Relaxed surfaces of Pt4Ag3Au5 (Cm)

Miller indices refer to the conventional cell with roughly a = 9.8 Å, b = 5.7 Å, c = 7.2 Å, beta = 90.1°. A slab's termination, or an adsorbate's site, needn't be the most stable one. Unless it was free, the lattice is the bulk crystal's, which may come from another functional.

A (001) slab (6 Ag, 10 Au and 8 Pt atoms), relaxed in RPBE with the first 12 atoms held:
24
Lattice="5.7711 0 0 -2.8856 5.005 0 0 0 26.4385" pbc="T T F"
Ag 0 3.339 5.897
Ag 2.886 3.34 5.925
Au 1.442 0.838 5.981
Au 4.329 0.838 5.981
Pt 0 0 8.347
Pt -1.44 2.51 8.35
Pt 1.44 2.51 8.35
Pt 0 5 8.337
Au -1.442 4.17 10.726
Au 1.442 4.17 10.726
Au 0 1.664 10.762
Ag 2.886 1.664 10.758
Au 1.442 0.82 13.197
Au 4.329 0.82 13.197
Ag 0 3.326 13.175
Ag 2.886 3.327 13.189
Pt 1.447 2.471 15.575
Pt 4.324 2.471 15.575
Pt 0 4.993 15.563
Pt 2.886 4.988 15.576
Au -1.442 4.148 17.948
Au 1.442 4.148 17.948
Au 0 1.645 17.992
Ag 2.886 1.645 18.059

A (001) slab with OH added as an adsorbate (18 Ag, 30 Au, 1 H, 1 O and 24 Pt atoms), relaxed in RPBE with the first 36 atoms held:
74
Lattice="-8.6567 5.005 0 -8.6567 -5.005 0 0 0 26.4385" pbc="T T F"
Au -8.657 -3.355 5.94
Au -11.542 1.65 5.94
Au -5.771 1.65 5.94
Ag -14.428 1.651 5.877
Ag -8.657 1.651 5.877
Ag -2.886 1.651 5.877
Au -12.985 -0.853 5.978
Au -10.1 -0.853 5.978
Au -7.214 -0.853 5.978
Au -4.329 -0.853 5.978
Au -10.099 4.152 5.978
Au -7.214 4.152 5.978
Pt -10.103 -2.527 8.356
Pt -7.21 -2.527 8.356
Pt -14.428 -0.009 8.365
Pt -11.542 -0.013 8.354
Pt -8.657 -0.009 8.365
Pt -5.771 -0.013 8.354
Pt -2.886 -0.009 8.365
Pt -12.989 2.478 8.356
Pt -10.096 2.478 8.356
Pt -7.218 2.478 8.356
Pt -4.325 2.478 8.356
Pt -8.657 4.992 8.354
Ag -11.542 -1.676 10.74
Ag -5.771 -1.676 10.74
Au -15.871 0.825 10.733
Au -12.984 0.825 10.733
Au -10.1 0.825 10.733
Au -7.213 0.825 10.733
Au -4.329 0.825 10.733
Au -1.442 0.825 10.733
Ag -8.657 3.329 10.74
Ag -8.657 -1.676 10.762
Ag -11.542 3.329 10.762
Ag -5.771 3.329 10.762
Ag -11.54 -3.333 13.182
Au -8.661 -3.334 13.177
Ag -5.777 -3.326 13.189
Au -15.875 -0.823 13.197
Au -12.987 -0.821 13.191
Au -10.101 -0.824 13.193
Au -7.214 -0.824 13.191
Au -4.328 -0.821 13.197
Au -11.542 1.676 13.179
Ag -8.659 1.674 13.184
Au -5.767 1.679 13.188
Au -10.099 4.167 13.23
Pt -8.655 -4.978 15.581
Pt -12.982 -2.465 15.586
Pt -10.103 -2.46 15.588
Pt -7.233 -2.463 15.587
Pt -4.32 -2.468 15.57
Pt -14.433 0.005 15.577
Pt -11.543 0.007 15.581
Pt -8.666 0.005 15.593
Pt -5.777 0.009 15.569
Pt -2.895 0.019 15.59
Pt -10.107 2.513 15.624
Pt -7.225 2.539 15.571
Au -10.103 -4.157 17.923
Au -13.023 0.895 17.903
Au -7.181 0.896 17.903
Au -10.104 0.991 17.935
Au -7.21 -4.149 17.956
Ag -11.62 -1.672 18.023
Ag -8.585 -1.674 18.05
Ag -14.445 -1.627 18.04
Ag -5.76 -1.627 18.01
Au -4.339 0.856 17.957
Ag -8.639 3.405 18.036
Ag -2.909 -1.601 18.064
O -10.11 -0.629 19.519
H -10.111 -0.327 20.442

A (001) slab with OH added as an adsorbate (18 Ag, 30 Au, 1 H, 1 O and 24 Pt atoms), relaxed in RPBE with the first 36 atoms held:
74
Lattice="-8.6567 5.005 0 -8.6567 -5.005 0 0 0 26.4385" pbc="T T F"
Au -8.657 -3.355 5.94
Au -11.542 1.65 5.94
Au -5.771 1.65 5.94
Ag -14.428 1.651 5.877
Ag -8.657 1.651 5.877
Ag -2.886 1.651 5.877
Au -12.985 -0.853 5.978
Au -10.1 -0.853 5.978
Au -7.214 -0.853 5.978
Au -4.329 -0.853 5.978
Au -10.099 4.152 5.978
Au -7.214 4.152 5.978
Pt -10.103 -2.527 8.356
Pt -7.21 -2.527 8.356
Pt -14.428 -0.009 8.365
Pt -11.542 -0.013 8.354
Pt -8.657 -0.009 8.365
Pt -5.771 -0.013 8.354
Pt -2.886 -0.009 8.365
Pt -12.989 2.478 8.356
Pt -10.096 2.478 8.356
Pt -7.218 2.478 8.356
Pt -4.325 2.478 8.356
Pt -8.657 4.992 8.354
Ag -11.542 -1.676 10.74
Ag -5.771 -1.676 10.74
Au -15.871 0.825 10.733
Au -12.984 0.825 10.733
Au -10.1 0.825 10.733
Au -7.213 0.825 10.733
Au -4.329 0.825 10.733
Au -1.442 0.825 10.733
Ag -8.657 3.329 10.74
Ag -8.657 -1.676 10.762
Ag -11.542 3.329 10.762
Ag -5.771 3.329 10.762
Ag -11.541 -3.328 13.186
Au -8.656 -3.327 13.183
Ag -5.78 -3.33 13.199
Au -15.872 -0.826 13.202
Au -12.988 -0.827 13.203
Au -10.1 -0.822 13.201
Au -7.21 -0.827 13.203
Au -4.328 -0.825 13.202
Au -1.442 -0.826 13.201
Au -11.549 1.671 13.175
Ag -8.651 1.671 13.178
Au -5.762 1.676 13.198
Pt -8.649 -4.995 15.57
Pt -12.97 -2.475 15.621
Pt -10.104 -2.475 15.592
Pt -7.243 -2.474 15.621
Pt -4.328 -2.487 15.578
Pt -14.428 -0.002 15.592
Pt -11.547 -0.006 15.586
Pt -8.659 -0.008 15.595
Pt -5.777 0.001 15.584
Pt -2.901 0.004 15.58
Pt -10.105 2.52 15.556
Pt -7.214 2.518 15.578
Au -13.002 0.848 17.938
Au -7.201 0.848 17.937
Au -1.445 0.768 17.892
Au -10.104 0.899 17.898
Ag -5.773 -1.67 18.024
Au -15.87 0.812 17.954
Au -4.335 0.813 17.956
Ag -8.647 3.331 18.025
Ag -11.568 -1.679 18.094
Ag -8.633 -1.679 18.119
Ag -2.901 -1.674 18.055
Ag -5.774 3.335 18.052
O -10.114 -1.604 19.847
H -10.118 -0.736 20.288

A (001) slab with OH added as an adsorbate (18 Ag, 30 Au, 1 H, 1 O and 24 Pt atoms), relaxed in RPBE with the first 36 atoms held:
74
Lattice="-8.6567 5.005 0 -8.6567 -5.005 0 0 0 26.4385" pbc="T T F"
Au -8.657 -3.355 5.94
Au -11.542 1.65 5.94
Au -5.771 1.65 5.94
Ag -14.428 1.651 5.877
Ag -8.657 1.651 5.877
Ag -2.886 1.651 5.877
Au -12.985 -0.853 5.978
Au -10.1 -0.853 5.978
Au -7.214 -0.853 5.978
Au -4.329 -0.853 5.978
Au -10.099 4.152 5.978
Au -7.214 4.152 5.978
Pt -10.103 -2.527 8.356
Pt -7.21 -2.527 8.356
Pt -14.428 -0.009 8.365
Pt -11.542 -0.013 8.354
Pt -8.657 -0.009 8.365
Pt -5.771 -0.013 8.354
Pt -2.886 -0.009 8.365
Pt -12.989 2.478 8.356
Pt -10.096 2.478 8.356
Pt -7.218 2.478 8.356
Pt -4.325 2.478 8.356
Pt -8.657 4.992 8.354
Ag -11.542 -1.676 10.74
Ag -5.771 -1.676 10.74
Au -15.871 0.825 10.733
Au -12.984 0.825 10.733
Au -10.1 0.825 10.733
Au -7.213 0.825 10.733
Au -4.329 0.825 10.733
Au -1.442 0.825 10.733
Ag -8.657 3.329 10.74
Ag -8.657 -1.676 10.762
Ag -11.542 3.329 10.762
Ag -5.771 3.329 10.762
Au -8.657 -3.335 13.177
Au -15.86 -0.82 13.222
Au -12.986 -0.829 13.201
Au -10.104 -0.83 13.193
Au -7.212 -0.83 13.195
Au -4.325 -0.828 13.197
Au -1.438 -0.826 13.202
Ag -14.424 1.668 13.188
Au -11.538 1.669 13.175
Ag -8.655 1.676 13.182
Au -5.772 1.671 13.177
Ag -2.887 1.664 13.192
Pt -12.996 -2.488 15.577
Pt -10.103 -2.488 15.574
Pt -7.224 -2.499 15.573
Pt -4.326 -2.486 15.58
Pt -14.408 0.004 15.648
Pt -11.554 0.007 15.585
Pt -8.658 -0.009 15.56
Pt -5.771 0.01 15.57
Pt -2.898 -0.021 15.613
Pt -0.009 0.001 15.58
Pt -10.121 2.521 15.585
Pt -7.216 2.52 15.58
Au -10.061 0.815 17.893
Au -7.295 -4.16 17.96
Ag -11.565 -1.665 17.992
Ag -8.69 -1.666 18.045
Ag -5.839 -1.634 17.955
Au -13.064 0.821 17.966
Au -1.479 0.848 17.955
Au -7.23 0.851 17.952
Au -4.361 0.86 17.951
Ag -8.682 3.344 18.003
Ag -2.902 -1.638 18.118
Ag -5.812 3.327 18.056
O -12.541 1.965 19.789
H -11.811 1.488 20.224

A (001) slab with OH added as an adsorbate (18 Ag, 30 Au, 1 H, 1 O and 24 Pt atoms), relaxed in RPBE with the first 36 atoms held:
74
Lattice="-8.6567 5.005 0 -8.6567 -5.005 0 0 0 26.4385" pbc="T T F"
Au -8.657 -3.355 5.94
Au -11.542 1.65 5.94
Au -5.771 1.65 5.94
Ag -14.428 1.651 5.877
Ag -8.657 1.651 5.877
Ag -2.886 1.651 5.877
Au -12.985 -0.853 5.978
Au -10.1 -0.853 5.978
Au -7.214 -0.853 5.978
Au -4.329 -0.853 5.978
Au -10.099 4.152 5.978
Au -7.214 4.152 5.978
Pt -10.103 -2.527 8.356
Pt -7.21 -2.527 8.356
Pt -14.428 -0.009 8.365
Pt -11.542 -0.013 8.354
Pt -8.657 -0.009 8.365
Pt -5.771 -0.013 8.354
Pt -2.886 -0.009 8.365
Pt -12.989 2.478 8.356
Pt -10.096 2.478 8.356
Pt -7.218 2.478 8.356
Pt -4.325 2.478 8.356
Pt -8.657 4.992 8.354
Ag -11.542 -1.676 10.74
Ag -5.771 -1.676 10.74
Au -15.871 0.825 10.733
Au -12.984 0.825 10.733
Au -10.1 0.825 10.733
Au -7.213 0.825 10.733
Au -4.329 0.825 10.733
Au -1.442 0.825 10.733
Ag -8.657 3.329 10.74
Ag -8.657 -1.676 10.762
Ag -11.542 3.329 10.762
Ag -5.771 3.329 10.762
Ag -11.537 -3.33 13.185
Au -8.652 -3.327 13.182
Ag -5.771 -3.329 13.183
Au -15.87 -0.826 13.202
Au -12.986 -0.826 13.202
Au -10.102 -0.821 13.202
Au -7.215 -0.823 13.2
Au -4.328 -0.823 13.2
Au -1.44 -0.821 13.202
Au -11.547 1.678 13.182
Ag -8.662 1.675 13.185
Au -5.771 1.672 13.173
Pt -8.661 -4.989 15.575
Pt -12.99 -2.482 15.568
Pt -10.087 -2.479 15.582
Pt -7.204 -2.472 15.599
Pt -4.338 -2.472 15.599
Pt -14.428 0.012 15.587
Pt -11.538 0.016 15.575
Pt -8.654 0 15.593
Pt -5.771 0.003 15.585
Pt -2.888 0 15.593
Pt -10.112 2.526 15.582
Pt -7.209 2.523 15.568
Au -10.095 -4.152 17.949
Au -15.879 0.819 17.93
Au -12.977 0.819 17.93
Au -10.104 0.853 17.949
Au -7.226 0.886 17.928
Au -4.316 0.886 17.928
Ag -14.428 -1.656 18.041
Ag -11.53 -1.653 18.012
Ag -8.669 3.352 18.012
Ag -8.653 -1.652 18.059
Ag -2.889 -1.652 18.059
Ag -5.771 -1.635 18.057
O -5.771 -1.644 20.166
H -5.771 -0.72 20.475

A (001) slab with O2H added as an adsorbate (18 Ag, 30 Au, 1 H, 2 O and 24 Pt atoms), relaxed in RPBE with the first 36 atoms held:
75
Lattice="-8.6567 5.005 0 -8.6567 -5.005 0 0 0 26.4385" pbc="T T F"
Au -8.657 -3.355 5.94
Au -11.542 1.65 5.94
Au -5.771 1.65 5.94
Ag -14.428 1.651 5.877
Ag -8.657 1.651 5.877
Ag -2.886 1.651 5.877
Au -12.985 -0.853 5.978
Au -10.1 -0.853 5.978
Au -7.214 -0.853 5.978
Au -4.329 -0.853 5.978
Au -10.099 4.152 5.978
Au -7.214 4.152 5.978
Pt -10.103 -2.527 8.356
Pt -7.21 -2.527 8.356
Pt -14.428 -0.009 8.365
Pt -11.542 -0.013 8.354
Pt -8.657 -0.009 8.365
Pt -5.771 -0.013 8.354
Pt -2.886 -0.009 8.365
Pt -12.989 2.478 8.356
Pt -10.096 2.478 8.356
Pt -7.218 2.478 8.356
Pt -4.325 2.478 8.356
Pt -8.657 4.992 8.354
Ag -11.542 -1.676 10.74
Ag -5.771 -1.676 10.74
Au -15.871 0.825 10.733
Au -12.984 0.825 10.733
Au -10.1 0.825 10.733
Au -7.213 0.825 10.733
Au -4.329 0.825 10.733
Au -1.442 0.825 10.733
Ag -8.657 3.329 10.74
Ag -8.657 -1.676 10.762
Ag -11.542 3.329 10.762
Ag -5.771 3.329 10.762
Ag -11.54 -3.333 13.185
Au -8.659 -3.331 13.179
Ag -5.767 -3.326 13.189
Au -15.873 -0.819 13.192
Au -12.983 -0.822 13.194
Au -10.102 -0.838 13.229
Au -7.218 -0.823 13.195
Au -4.328 -0.825 13.192
Au -1.441 -0.826 13.199
Au -11.539 1.671 13.18
Ag -8.662 1.671 13.182
Au -5.774 1.678 13.178
Pt -8.659 -4.988 15.592
Pt -12.979 -2.465 15.564
Pt -10.094 -2.504 15.635
Pt -7.225 -2.472 15.572
Pt -4.313 -2.461 15.589
Pt -14.427 0.011 15.578
Pt -11.545 0.021 15.582
Pt -8.66 0.013 15.591
Pt -5.778 0.009 15.56
Pt -2.887 0.007 15.593
Pt -10.105 2.54 15.594
Pt -7.217 2.536 15.568
Au -7.183 -4.11 17.922
Au -10.106 0.854 17.939
Au -7.229 0.859 17.948
Au -4.396 0.905 17.893
Au -10.12 -4.075 17.964
Ag -14.429 -1.615 18.029
Ag -11.568 -1.609 18.03
Ag -5.78 -1.624 18.007
Au -12.982 0.875 17.952
Ag -8.612 3.35 17.99
Ag -8.648 -1.62 18.057
Ag -2.918 -1.638 18.075
O -1.916 -0.177 19.862
O -9.421 4.059 20.383
H -8.91 4.766 20.826

A (001) slab with O2H added as an adsorbate (18 Ag, 30 Au, 1 H, 2 O and 24 Pt atoms), relaxed in RPBE with the first 36 atoms held:
75
Lattice="-8.6567 5.005 0 -8.6567 -5.005 0 0 0 26.4385" pbc="T T F"
Au -8.657 -3.355 5.94
Au -11.542 1.65 5.94
Au -5.771 1.65 5.94
Ag -14.428 1.651 5.877
Ag -8.657 1.651 5.877
Ag -2.886 1.651 5.877
Au -12.985 -0.853 5.978
Au -10.1 -0.853 5.978
Au -7.214 -0.853 5.978
Au -4.329 -0.853 5.978
Au -10.099 4.152 5.978
Au -7.214 4.152 5.978
Pt -10.103 -2.527 8.356
Pt -7.21 -2.527 8.356
Pt -14.428 -0.009 8.365
Pt -11.542 -0.013 8.354
Pt -8.657 -0.009 8.365
Pt -5.771 -0.013 8.354
Pt -2.886 -0.009 8.365
Pt -12.989 2.478 8.356
Pt -10.096 2.478 8.356
Pt -7.218 2.478 8.356
Pt -4.325 2.478 8.356
Pt -8.657 4.992 8.354
Ag -11.542 -1.676 10.74
Ag -5.771 -1.676 10.74
Au -15.871 0.825 10.733
Au -12.984 0.825 10.733
Au -10.1 0.825 10.733
Au -7.213 0.825 10.733
Au -4.329 0.825 10.733
Au -1.442 0.825 10.733
Ag -8.657 3.329 10.74
Ag -8.657 -1.676 10.762
Ag -11.542 3.329 10.762
Ag -5.771 3.329 10.762
Ag -11.54 -3.336 13.185
Au -8.662 -3.337 13.177
Ag -5.773 -3.329 13.18
Au -15.874 -0.825 13.197
Au -12.984 -0.824 13.193
Au -10.099 -0.827 13.195
Au -7.214 -0.822 13.19
Au -4.328 -0.823 13.199
Au -11.539 1.673 13.181
Ag -8.658 1.673 13.187
Au -5.767 1.678 13.188
Au -10.1 4.166 13.228
Pt -8.659 -4.988 15.583
Pt -12.98 -2.466 15.589
Pt -10.103 -2.468 15.587
Pt -7.222 -2.472 15.565
Pt -4.319 -2.47 15.568
Pt -14.435 0.002 15.574
Pt -11.543 0.006 15.584
Pt -8.663 0.007 15.595
Pt -5.774 0.011 15.571
Pt -2.889 0.011 15.595
Pt -10.104 2.505 15.635
Pt -7.221 2.532 15.578
Au -10.105 -4.146 17.941
Au -13.034 0.898 17.898
Au -7.193 0.886 17.922
Au -7.221 -4.144 17.952
Ag -11.585 -1.656 18.037
Ag -8.612 -1.668 18.004
Ag -14.44 -1.628 18.039
Ag -5.773 -1.624 18.007
Au -4.34 0.866 17.955
Au -10.113 0.962 17.955
Ag -8.645 3.397 18.038
Ag -2.913 -1.603 18.064
O -10.233 -0.466 19.687
O -10.78 -0.026 20.978
H -9.95 0.131 21.47

A (001) slab with O2H added as an adsorbate (18 Ag, 30 Au, 1 H, 2 O and 24 Pt atoms), relaxed in RPBE with the first 36 atoms held:
75
Lattice="-8.6567 5.005 0 -8.6567 -5.005 0 0 0 26.4385" pbc="T T F"
Au -8.657 -3.355 5.94
Au -11.542 1.65 5.94
Au -5.771 1.65 5.94
Ag -14.428 1.651 5.877
Ag -8.657 1.651 5.877
Ag -2.886 1.651 5.877
Au -12.985 -0.853 5.978
Au -10.1 -0.853 5.978
Au -7.214 -0.853 5.978
Au -4.329 -0.853 5.978
Au -10.099 4.152 5.978
Au -7.214 4.152 5.978
Pt -10.103 -2.527 8.356
Pt -7.21 -2.527 8.356
Pt -14.428 -0.009 8.365
Pt -11.542 -0.013 8.354
Pt -8.657 -0.009 8.365
Pt -5.771 -0.013 8.354
Pt -2.886 -0.009 8.365
Pt -12.989 2.478 8.356
Pt -10.096 2.478 8.356
Pt -7.218 2.478 8.356
Pt -4.325 2.478 8.356
Pt -8.657 4.992 8.354
Ag -11.542 -1.676 10.74
Ag -5.771 -1.676 10.74
Au -15.871 0.825 10.733
Au -12.984 0.825 10.733
Au -10.1 0.825 10.733
Au -7.213 0.825 10.733
Au -4.329 0.825 10.733
Au -1.442 0.825 10.733
Ag -8.657 3.329 10.74
Ag -8.657 -1.676 10.762
Ag -11.542 3.329 10.762
Ag -5.771 3.329 10.762
Ag -11.541 -3.333 13.18
Au -8.653 -3.327 13.19
Ag -5.772 -3.327 13.181
Au -15.875 -0.824 13.195
Au -12.987 -0.829 13.205
Au -10.102 -0.825 13.196
Au -7.215 -0.822 13.202
Au -4.331 -0.819 13.201
Au -1.447 -0.822 13.203
Au -11.545 1.678 13.178
Ag -8.667 1.678 13.193
Au -5.778 1.673 13.175
Pt -8.665 -4.998 15.576
Pt -12.993 -2.483 15.57
Pt -10.103 -2.478 15.574
Pt -7.209 -2.47 15.603
Pt -4.334 -2.473 15.582
Pt -14.445 0.011 15.575
Pt -11.539 0.018 15.566
Pt -8.66 0.004 15.585
Pt -5.776 0.007 15.596
Pt -2.897 0.001 15.611
Pt -10.127 2.537 15.605
Pt -7.217 2.525 15.573
Au -10.083 -4.137 17.927
Au -12.991 0.793 17.898
Au -10.102 0.833 17.95
Au -7.243 0.867 17.936
Au -4.342 0.948 17.923
Au -7.225 -4.17 17.953
Ag -5.788 -1.675 18.044
Ag -14.459 -1.641 18.043
Ag -11.527 -1.642 18.016
Ag -8.656 -1.65 18.043
Ag -8.671 3.355 18.015
Ag -11.536 3.327 18.088
O -4.367 -1.501 19.916
O -4.264 -0.105 20.388
H -5.129 0.004 20.832

A (001) slab with O2H added as an adsorbate (18 Ag, 30 Au, 1 H, 2 O and 24 Pt atoms), relaxed in RPBE with the first 36 atoms held:
75
Lattice="-8.6567 5.005 0 -8.6567 -5.005 0 0 0 26.4385" pbc="T T F"
Ag -14.428 -1.666 5.897
Ag -11.542 -1.665 5.925
Ag -8.657 -1.666 5.897
Ag -5.771 -1.665 5.925
Ag -2.886 -1.666 5.897
Ag -8.657 3.34 5.925
Au -10.099 -4.167 5.981
Au -7.215 -4.167 5.981
Au -12.984 0.838 5.981
Au -10.1 0.838 5.981
Au -7.213 0.838 5.981
Au -4.329 0.838 5.981
Pt -12.988 -2.495 8.35
Pt -10.096 -2.495 8.35
Pt -7.217 -2.495 8.35
Pt -4.325 -2.495 8.35
Pt -14.428 -0.005 8.337
Pt -11.542 0 8.347
Pt -8.657 -0.005 8.337
Pt -5.771 0 8.347
Pt -2.886 -0.005 8.337
Pt 0 0 8.347
Pt -10.103 2.51 8.35
Pt -7.211 2.51 8.35
Au -12.985 -0.835 10.726
Au -10.099 -0.835 10.726
Au -7.214 -0.835 10.726
Au -4.328 -0.835 10.726
Au -1.443 -0.835 10.726
Au -7.214 4.17 10.726
Au -8.657 -3.341 10.762
Ag -14.428 1.664 10.758
Au -11.542 1.664 10.762
Ag -8.657 1.664 10.758
Au -5.771 1.664 10.762
Ag -2.886 1.664 10.758
Ag -11.535 -1.686 13.198
Ag -8.654 -1.687 13.19
Ag -5.775 -1.686 13.196
Au -15.87 0.817 13.205
Au -12.983 0.813 13.198
Au -10.098 0.816 13.195
Au -7.214 0.816 13.194
Au -4.327 0.814 13.194
Au -1.438 0.817 13.205
Ag -11.545 3.321 13.179
Ag -8.656 3.327 13.19
Ag -5.766 3.323 13.179
Pt -10.088 -2.543 15.614
Pt -7.218 -2.544 15.616
Pt -14.426 -0.01 15.567
Pt -11.542 -0.023 15.567
Pt -8.656 -0.017 15.561
Pt -5.765 -0.022 15.561
Pt -2.883 -0.012 15.56
Pt -12.997 2.47 15.573
Pt -10.09 2.467 15.56
Pt -7.22 2.466 15.559
Pt -4.315 2.471 15.569
Pt -8.656 4.993 15.597
Au -10.102 -0.822 17.95
Au -7.203 -0.81 17.933
Au -10.122 4.118 17.928
Au -7.195 4.119 17.924
Au -12.977 -0.855 17.959
Au -4.334 -0.854 17.955
Au -11.545 1.645 17.995
Au -5.762 1.651 17.996
Au -8.665 -3.357 18.055
Ag -14.409 1.648 18.07
Ag -2.901 1.645 18.051
Ag -8.656 1.654 18.072
O -8.672 -3.551 20.198
O -7.416 -3.159 20.78
H -7.599 -2.235 21.048
